Relaxed crystal structures

K2Se5 (P212121), relaxed in r2SCAN+rVV10:
{"group": "P2_12_12_1", "cell": {"a": 6.632, "b": 6.956, "c": 17.591}, "sites": [["K", "4a", 0.0933, 0.2432, 0.1601], ["K", "4a", 0.1167, 0.4143, 0.5071], ["Se", "4a", 0.0336, 0.6217, 0.7928], ["Se", "4a", 0.0812, 0.7455, 0.1651], ["Se", "4a", 0.0814, 0.354, 0.875], ["Se", "4a", 0.0986, 0.9235, 0.5136], ["Se", "4a", 0.2439, 0.8628, 0.8477]]}

Tl2S5 (P212121), relaxed in r2SCAN+rVV10:
{"group": "P2_12_12_1", "cell": {"a": 6.53, "b": 6.656, "c": 16.551}, "sites": [["Tl", "4a", 0.0751, 0.2048, 0.1484], ["Tl", "4a", 0.1634, 0.4018, 0.5316], ["S", "4a", 0.0746, 0.6209, 0.8003], ["S", "4a", 0.0682, 0.7473, 0.173], ["S", "4a", 0.082, 0.3686, 0.8754], ["S", "4a", 0.0758, 0.9341, 0.5207], ["S", "4a", 0.2692, 0.8311, 0.8507]]}

Rb2Se5 (P212121), relaxed in r2SCAN+rVV10:
{"group": "P2_12_12_1", "cell": {"a": 6.81, "b": 7.136, "c": 18.028}, "sites": [["Rb", "4a", 0.0896, 0.244, 0.1597], ["Rb", "4a", 0.1142, 0.4146, 0.5099], ["Se", "4a", 0.0374, 0.6246, 0.796], ["Se", "4a", 0.0745, 0.7462, 0.1629], ["Se", "4a", 0.0786, 0.3611, 0.8751], ["Se", "4a", 0.0974, 0.9209, 0.5159], ["Se", "4a", 0.2476, 0.8593, 0.8474]]}

Rb2Te5 (P212121), relaxed in r2SCAN+rVV10:
{"group": "P2_12_12_1", "cell": {"a": 7.219, "b": 7.826, "c": 19.098}, "sites": [["Rb", "4a", 0.1046, 0.2501, 0.1577], ["Rb", "4a", 0.1112, 0.4142, 0.5062], ["Te", "4a", 0.0146, 0.6188, 0.7863], ["Te", "4a", 0.1116, 0.7538, 0.1716], ["Te", "4a", 0.0959, 0.3473, 0.8769], ["Te", "4a", 0.1066, 0.9347, 0.5062], ["Te", "4a", 0.2417, 0.8704, 0.8472]]}

HgIn2Te4 (P212121), relaxed in r2SCAN+rVV10:
{"group": "P2_12_12_1", "cell": {"a": 12.575, "b": 12.486, "c": 6.28}, "sites": [["Hg", "4a", 0.1326, -0.0016, 0.0017], ["In", "4a", 0.6217, 0.0006, -0.001], ["In", "4a", 0.3762, 0.2465, 0.0127], ["Te", "4a", 0.4866, 0.8641, 0.2221], ["Te", "4a", 0.488, 0.6388, 0.7723], ["Te", "4a", 0.266, 0.8584, 0.7793], ["Te", "4a", 0.26, 0.6367, 0.2291]]}

Hg2SnSe4 (P212121), relaxed in r2SCAN+rVV10:
{"group": "P2_12_12_1", "cell": {"a": 11.908, "b": 11.758, "c": 5.708}, "sites": [["Hg", "4a", 0.6079, -0.0005, -0.0062], ["Hg", "4a", 0.3814, 0.7741, 0.9354], ["Sn", "4a", 0.3731, 0.2439, 0.0178], ["Se", "4a", 0.4867, 0.8838, 0.3022], ["Se", "4a", 0.5224, 0.6198, 0.7858], ["Se", "4a", 0.2318, 0.9009, 0.7506], ["Se", "4a", 0.2514, 0.6314, 0.2492]]}

Hg2GeTe4 (P212121), relaxed in r2SCAN+rVV10:
{"group": "P2_12_12_1", "cell": {"a": 12.321, "b": 12.301, "c": 6.08}, "sites": [["Hg", "4a", 0.6041, -0.0004, -0.0087], ["Hg", "4a", 0.3744, 0.7739, 0.9615], ["Ge", "4a", 0.3781, 0.2488, 0.016], ["Te", "4a", 0.4849, 0.8889, 0.3136], ["Te", "4a", 0.5267, 0.6272, 0.7807], ["Te", "4a", 0.2286, 0.8971, 0.723], ["Te", "4a", 0.2467, 0.6312, 0.2598]]}

HgGa2Te4 (P212121), relaxed in r2SCAN+rVV10:
{"group": "P2_12_12_1", "cell": {"a": 12.25, "b": 11.952, "c": 6.108}, "sites": [["Hg", "4a", 0.1289, -0.0013, -0.0013], ["Ga", "4a", 0.6254, 0.0022, -0.0006], ["Ga", "4a", 0.3762, 0.2499, 0.0208], ["Te", "4a", 0.4981, 0.8651, 0.213], ["Te", "4a", 0.4891, 0.6404, 0.742], ["Te", "4a", 0.2626, 0.8509, 0.773], ["Te", "4a", 0.2513, 0.6303, 0.2452]]}

HgIn2Te3Se (P212121), relaxed in r2SCAN+rVV10:
{"group": "P2_12_12_1", "cell": {"a": 12.434, "b": 12.355, "c": 6.131}, "sites": [["Hg", "4a", 0.1315, -0.0029, -0.0029], ["In", "4a", 0.6287, 0.0038, -0.0067], ["In", "4a", 0.3731, 0.2516, 0.0011], ["Te", "4a", 0.491, 0.8656, 0.2153], ["Te", "4a", 0.4848, 0.6429, 0.781], ["Te", "4a", 0.2681, 0.8552, 0.7773], ["Se", "4a", 0.2529, 0.6255, 0.2448]]}

HgIn2Te3Se (P212121), no spin, relaxed in r2SCAN+rVV10:
{"group": "P2_12_12_1", "cell": {"a": 12.35, "b": 12.283, "c": 6.199}, "sites": [["Hg", "4a", 0.1354, -0.0008, 0], ["In", "4a", 0.6204, -0.0012, -0.006], ["In", "4a", 0.372, 0.2411, 0.0231], ["Te", "4a", 0.4836, 0.8599, 0.2176], ["Te", "4a", 0.49, 0.6406, 0.7771], ["Se", "4a", 0.2605, 0.8661, 0.7653], ["Te", "4a", 0.2631, 0.64, 0.231]]}

HgIn2Te3Se (P1), relaxed in r2SCAN+rVV10:
{"group": "P1", "cell": {"a": 6.195, "b": 6.203, "c": 7.49, "alpha": 65.7, "beta": 66.35, "gamma": 90.76}, "sites": [["Hg", "1a", 0, 0, 0], ["In", "1a", 0.5098, 0.5106, 0.0053], ["In", "1a", 0.7466, 0.2685, 0.4906], ["Te", "1a", 0.1391, 0.0944, 0.2815], ["Te", "1a", 0.9179, 0.4257, 0.7206], ["Te", "1a", 0.3669, 0.862, 0.7204], ["Se", "1a", 0.6023, 0.6335, 0.2661]]}

HgIn2Te3Se (P3m1), relaxed in r2SCAN+rVV10:
{"group": "P3m1", "cell": {"a": 4.374, "c": 13.986}, "sites": [["Hg", "1c", "2/3", "1/3", 0.189], ["In", "1a", 0, 0, 0.5029], ["In", "1b", "1/3", "2/3", 0.7925], ["Te", "1b", "1/3", "2/3", 0.1113], ["Te", "1c", "2/3", "1/3", 0.3967], ["Te", "1c", "2/3", "1/3", 0.8843], ["Se", "1b", "1/3", "2/3", 0.6088]]}
